Relaxed structures: Fm-3m TaC(100) on Fd-3m Si(100)

8 cells of TaC(100) on 5 of Si(100), with [010] along [01-3]; the film is strained by −3.6% and −3.6% in the plane and +1.0% along its normal. The learned potential PET-MAD placed the film on the substrate, for up to three pairs of terminations. DFT then relaxed up to 6 Å on each side of the interface, with the rest of the substrate held and the rest of the film rigid, and the same atoms of each slab alone.

The interface (48 C, 10 H, 85 Si and 48 Ta atoms), relaxed in r2SCAN+rVV10:
191
Lattice="3.8403 7.6806 0 -7.6806 3.8403 0 0 0 50.4" pbc="T T F"
H -1.918 1.659 6.908
H -5.758 5.5 6.908
H -1.918 5.5 6.908
H 1.923 5.5 6.908
H -1.918 9.34 6.908
H -5.766 3.691 8.058
H -1.926 3.691 8.058
H -5.766 7.531 8.058
H -1.926 7.531 8.058
H 1.915 7.531 8.058
Si -1.92 2.223 8.282
Si -5.761 6.063 8.282
Si -1.92 6.063 8.282
Si 1.92 6.063 8.282
Si -1.92 9.904 8.282
Si -0.001 1.895 9.573
Si -3.842 5.736 9.573
Si -0.001 5.736 9.573
Si -3.842 9.576 9.573
Si -0.001 9.576 9.573
Si -3.84 3.818 10.929
Si 0 3.818 10.929
Si -3.84 7.658 10.929
Si 0 7.658 10.929
Si -3.84 11.498 10.929
Si -5.761 3.842 12.285
Si -1.921 3.842 12.285
Si 1.92 3.842 12.285
Si -1.921 7.683 12.285
Si 1.92 7.683 12.285
Si -1.92 1.92 13.64
Si -5.76 5.76 13.64
Si -1.92 5.76 13.64
Si 1.92 5.76 13.64
Si -1.92 9.601 13.64
Si -3.84 1.92 14.998
Si 0 1.92 14.998
Si -3.84 5.76 14.998
Si 0 5.76 14.998
Si -3.84 9.601 14.998
Si 0 0 16.355
Si -3.84 3.84 16.355
Si 0 3.84 16.355
Si -3.84 7.681 16.355
Si 0 7.681 16.355
Si -5.76 3.84 17.713
Si -1.92 3.84 17.713
Si 1.92 3.84 17.713
Si -1.92 7.681 17.713
Si 1.92 7.681 17.713
Si -1.92 1.92 19.071
Si -5.76 5.76 19.071
Si -1.92 5.76 19.071
Si 1.92 5.76 19.071
Si -1.92 9.601 19.071
Si -3.84 1.92 20.429
Si 0 1.92 20.429
Si -3.84 5.76 20.429
Si 0 5.76 20.429
Si -3.84 9.601 20.429
Si 0 0 21.786
Si -3.84 3.84 21.786
Si 0 3.84 21.786
Si -3.84 7.681 21.786
Si 0 7.681 21.786
Si -5.76 3.84 23.144
Si -1.92 3.84 23.144
Si 1.92 3.84 23.144
Si -1.92 7.681 23.144
Si 1.92 7.681 23.144
Si -1.92 1.92 24.502
Si -5.76 5.76 24.502
Si -1.92 5.76 24.502
Si 1.92 5.76 24.502
Si -1.92 9.601 24.502
Si 0.016 9.519 25.848
Si -3.857 9.667 25.841
Si 0.004 2.019 25.865
Si -3.845 5.714 25.852
Si 0.003 5.716 25.903
Si -3.861 7.701 27.093
Si -0.012 0.119 27.179
Si -3.819 3.73 27.183
Si 0.029 7.619 27.268
Si 0.02 3.856 27.384
Si -5.764 3.841 28.476
Si -1.989 7.662 28.464
Si -1.979 3.82 28.692
Si -5.632 7.681 28.655
Si 1.979 7.728 28.654
Si -2.649 5.811 29.731
Si -5.058 5.676 29.752
Si -2.304 9.578 29.754
Si 2.768 5.807 29.857
Si -2.529 1.864 30.062
C 2.31 6.076 31.655
Ta -4.433 2.228 31.849
C -2.474 1.291 32.14
C 0.407 2.265 32.258
C -6.316 3.239 32.318
C -3.455 4.147 32.3
C -0.54 5.13 32.293
C -4.376 7.079 32.324
C -1.488 8.014 32.309
Ta -0.546 0.341 32.416
Ta -1.514 3.228 32.382
Ta 1.374 4.182 32.431
Ta -5.355 5.154 32.351
Ta -2.457 6.09 32.353
Ta 0.425 7.039 32.421
Ta -3.419 8.983 32.373
C -0.556 0.338 34.511
C -4.391 2.258 34.528
C -1.515 3.216 34.525
C 1.37 4.185 34.532
C 0.412 7.055 34.532
C -3.432 8.986 34.54
Ta -2.494 1.294 34.569
Ta 0.412 2.252 34.61
Ta -6.3 3.217 34.594
Ta -3.459 4.158 34.613
C -5.357 5.144 34.569
Ta -0.56 5.153 34.607
C -2.471 6.101 34.562
Ta -4.371 7.062 34.593
Ta -1.503 8.047 34.612
Ta 2.34 6.102 34.75
Ta -0.552 0.332 36.762
C -2.475 1.302 36.846
Ta -1.509 3.215 36.783
Ta 1.371 4.186 36.782
Ta -5.356 5.145 36.8
Ta -2.472 6.094 36.791
Ta 0.407 7.055 36.788
Ta -3.429 8.981 36.792
Ta -4.396 2.259 36.863
C 0.404 2.26 36.883
C -6.303 3.22 36.886
C -3.432 4.177 36.88
C -0.56 5.133 36.888
C 2.328 6.1 36.889
C -4.39 7.055 36.891
C -1.512 8.022 36.889
C -0.553 0.337 39.129
Ta -2.473 1.297 39.129
C -4.393 2.257 39.129
Ta 0.407 2.257 39.129
Ta -6.313 3.217 39.129
C -1.513 3.217 39.129
Ta -3.433 4.178 39.129
C 1.367 4.178 39.129
C -5.353 5.138 39.129
Ta -0.553 5.138 39.129
C -2.473 6.098 39.129
Ta 2.327 6.098 39.129
Ta -4.393 7.058 39.129
C 0.407 7.058 39.129
Ta -1.513 8.018 39.129
C -3.433 8.978 39.129
Ta -0.556 0.338 41.324
Ta -4.396 2.259 41.324
Ta -1.516 3.219 41.324
Ta 1.364 4.179 41.324
Ta -5.356 5.139 41.324
Ta -2.476 6.099 41.324
Ta 0.404 7.059 41.324
Ta -3.436 8.979 41.324
C -2.477 1.299 41.405
C 0.403 2.259 41.405
C -6.317 3.219 41.405
C -3.437 4.179 41.405
C -0.557 5.139 41.405
C 2.324 6.099 41.405
C -4.397 7.059 41.405
C -1.517 8.02 41.405
Ta -2.471 1.302 43.487
Ta 0.41 2.262 43.487
Ta -6.311 3.222 43.487
Ta -3.431 4.182 43.487
Ta -0.551 5.142 43.487
Ta 2.33 6.102 43.487
Ta -4.391 7.062 43.487
Ta -1.511 8.023 43.487
C -0.551 0.341 43.749
C -4.391 2.261 43.749
C -1.511 3.221 43.749
C 1.369 4.181 43.749
C -5.351 5.141 43.749
C -2.471 6.101 43.749
C 0.409 7.061 43.749
C -3.431 8.981 43.749

The strained slab of Fm-3m TaC(100) alone (48 C and 48 Ta atoms), relaxed in r2SCAN+rVV10:
96
Lattice="3.8403 7.6806 0 -7.6806 3.8403 0 0 0 25.6" pbc="T T F"
C -2.377 1.37 7.032
C 0.503 2.33 7.033
C -6.218 3.29 7.032
C -3.337 4.25 7.032
C -0.457 5.21 7.033
C 2.423 6.17 7.032
C -4.297 7.13 7.032
C -1.417 8.09 7.032
Ta -0.457 0.409 7.26
Ta -4.297 2.33 7.26
Ta -1.417 3.29 7.26
Ta 1.463 4.25 7.26
Ta -5.257 5.21 7.26
Ta -2.377 6.17 7.26
Ta 0.503 7.13 7.26
Ta -3.337 9.05 7.26
C -0.458 0.409 9.343
C -4.298 2.33 9.343
C -1.418 3.289 9.343
C 1.462 4.25 9.343
C -5.258 5.21 9.343
C -2.378 6.17 9.343
C 0.502 7.13 9.343
C -3.338 9.05 9.343
Ta -2.378 1.369 9.454
Ta 0.503 2.329 9.454
Ta -6.218 3.29 9.454
Ta -3.338 4.25 9.454
Ta -0.458 5.21 9.454
Ta 2.423 6.17 9.454
Ta -4.298 7.13 9.454
Ta -1.418 8.09 9.454
Ta -0.458 0.41 11.599
Ta -4.298 2.33 11.599
Ta -1.418 3.29 11.599
Ta 1.462 4.25 11.599
Ta -5.258 5.21 11.599
Ta -2.378 6.17 11.599
Ta 0.502 7.13 11.599
Ta -3.338 9.051 11.599
C -2.378 1.37 11.699
C 0.502 2.33 11.699
C -6.218 3.29 11.699
C -3.338 4.25 11.699
C -0.458 5.21 11.699
C 2.423 6.17 11.699
C -4.298 7.13 11.699
C -1.417 8.09 11.699
C -0.457 0.409 13.933
Ta -2.377 1.369 13.933
C -4.297 2.33 13.933
Ta 0.503 2.33 13.933
Ta -6.218 3.29 13.933
C -1.417 3.29 13.933
Ta -3.337 4.25 13.933
C 1.463 4.25 13.933
C -5.258 5.21 13.933
Ta -0.457 5.21 13.933
C -2.377 6.17 13.933
Ta 2.423 6.17 13.933
Ta -4.297 7.13 13.933
C 0.503 7.13 13.933
Ta -1.417 8.09 13.933
C -3.337 9.05 13.933
Ta -0.46 0.41 16.127
Ta -4.301 2.331 16.127
Ta -1.42 3.291 16.127
Ta 1.46 4.251 16.127
Ta -5.261 5.211 16.127
Ta -2.38 6.171 16.127
Ta 0.5 7.131 16.127
Ta -3.34 9.051 16.127
C -2.381 1.371 16.209
C 0.499 2.331 16.209
C -6.221 3.291 16.209
C -3.341 4.251 16.209
C -0.461 5.211 16.209
C 2.419 6.171 16.209
C -4.301 7.132 16.209
C -1.421 8.092 16.209
Ta -2.375 1.374 18.29
Ta 0.505 2.334 18.29
Ta -6.215 3.294 18.29
Ta -3.335 4.254 18.29
Ta -0.455 5.214 18.29
Ta 2.426 6.175 18.29
Ta -4.295 7.135 18.29
Ta -1.415 8.095 18.29
C -0.455 0.413 18.553
C -4.295 2.333 18.553
C -1.415 3.293 18.553
C 1.465 4.253 18.553
C -5.255 5.213 18.553
C -2.375 6.173 18.553
C 0.505 7.133 18.553
C -3.335 9.054 18.553
